Relaxed structures: In0.75Al0.1875Ga0.0625As/In0.4375Al0.3125Ga0.25As0.875Sb0.125 on InP(001)

Each layer is strained to the substrate's lattice, and an alloy is one quasirandom cell.

Bulk In0.4375Al0.3125Ga0.25As0.875Sb0.125, strained in its (001) plane (5 Al, 14 As, 4 Ga, 7 In and 2 Sb atoms), relaxed in r2SCAN+rVV10:
32
Lattice="8.3226 0 0 0 8.3226 0 0 0 11.8365" pbc="T T T"
In 0.015 8.313 0.608
Al 4.126 8.308 0.625
Al 4.203 4.173 0.707
Al 8.277 4.161 0.682
As 2.068 4.141 1.956
As 2.171 0.03 2.067
As 6.256 4.15 2.159
Sb 6.15 0.008 2.291
In 2.117 2.128 3.646
In 2.041 6.212 3.551
Ga 6.22 2.207 3.74
Al 6.328 6.098 3.651
As 8.254 2.102 5.119
As 8.26 6.223 5.099
As 4.24 2.212 5.235
Sb 4.248 6.138 5.206
In 8.296 4.171 6.715
In 8.265 8.314 6.686
In 4.201 0.082 6.771
Ga 4.191 4.104 6.793
As 2.17 4.238 8.154
As 6.154 4.142 8.269
As 2.053 8.233 8.256
As 6.255 0.012 8.381
Al 2.107 6.194 9.643
In 2.096 2.118 9.67
Ga 6.216 2.112 9.694
Ga 6.205 6.206 9.672
As 8.32 6.11 10.989
As 8.221 2.204 11.072
As 4.154 6.22 11.097
As 4.251 2.097 11.18

A superlattice of the two layers (13 Al, 44 As, 6 Ga, 29 In and 4 Sb atoms), relaxed in r2SCAN:
96
Lattice="8.3226 0 0 0 8.3226 0 0 0 35.9799" pbc="T T T"
In 8.291 0.016 0.69
In 0 4.145 0.736
Al 4.188 0.122 0.751
In 4.149 4.059 0.818
As 6.143 0.039 2.215
As 2.174 0.057 2.165
As 2.061 4.126 2.334
As 6.251 4.146 2.321
In 2.147 6.292 3.773
In 6.178 6.276 3.801
In 2.117 2.046 3.891
In 6.21 2.067 3.863
As 0.005 6.268 5.259
As 8.308 2.072 5.375
As 4.183 2.083 5.526
As 4.155 6.259 5.467
Ga 4.171 4.193 6.858
In 8.298 4.209 6.862
Al 4.177 8.31 6.853
In 8.294 8.29 6.875
As 2.182 -0.001 8.25
As 2.184 4.173 8.284
As 6.126 8.221 8.34
As 6.123 4.271 8.368
In 2.142 2.066 9.826
In 6.182 2.066 9.816
In 2.136 6.267 9.837
Al 6.177 6.27 9.824
As 8.215 6.255 11.2
As 8.321 2.08 11.3
As 4.264 6.363 11.367
As 4.164 1.972 11.468
In 4.183 4.195 12.828
In 8.289 4.195 12.815
In 8.309 8.299 12.844
Al 4.174 8.299 12.889
As 2.08 4.199 14.337
As 2.172 8.289 14.325
As 6.148 8.311 14.343
As 6.231 4.177 14.403
In 2.125 2.1 15.868
In 6.199 2.071 15.918
In 2.108 6.227 15.956
In 6.212 6.255 15.958
As 0.011 2.18 17.396
As 4.15 2.098 17.545
As 8.318 6.157 17.492
As 4.164 6.231 17.591
In 0.041 0.048 18.885
Al 4.098 0.017 18.871
Al 4.184 4.15 18.944
Al 8.302 4.125 18.88
As 2.062 4.132 20.198
As 2.18 0.038 20.343
As 6.268 4.114 20.353
Sb 6.141 0.034 20.509
Al 6.335 6.089 21.822
In 2.042 6.203 21.784
In 2.121 2.137 21.897
Ga 6.224 2.209 21.973
As 8.252 2.099 23.348
As 8.246 6.22 23.3
Sb 4.27 6.128 23.402
As 4.248 2.21 23.463
In 8.293 4.176 24.921
In 8.262 8.303 24.895
In 4.208 0.068 24.975
Ga 4.199 4.106 24.998
As 2.175 4.238 26.345
As 6.155 4.141 26.467
As 2.057 8.225 26.455
As 6.257 0.006 26.589
Al 2.114 6.183 27.833
In 2.105 2.118 27.86
Ga 6.22 2.113 27.887
Ga 6.209 6.195 27.867
As 0.004 6.081 29.165
As 8.226 2.216 29.256
As 4.159 6.207 29.28
As 4.259 2.093 29.372
In 0.017 8.3 30.57
Al 4.136 8.293 30.633
Al 4.206 4.169 30.731
Al 8.276 4.158 30.725
As 2.158 0.012 32.026
As 2.079 4.135 31.985
As 6.243 4.152 32.202
Sb 6.181 8.292 32.268
In 2.042 6.228 33.545
In 2.118 2.081 33.619
Ga 6.231 2.158 33.71
Al 6.322 6.105 33.701
As 8.26 2.104 35.088
As 8.282 6.214 35.123
As 4.245 2.025 35.18
Sb 4.22 6.297 35.231
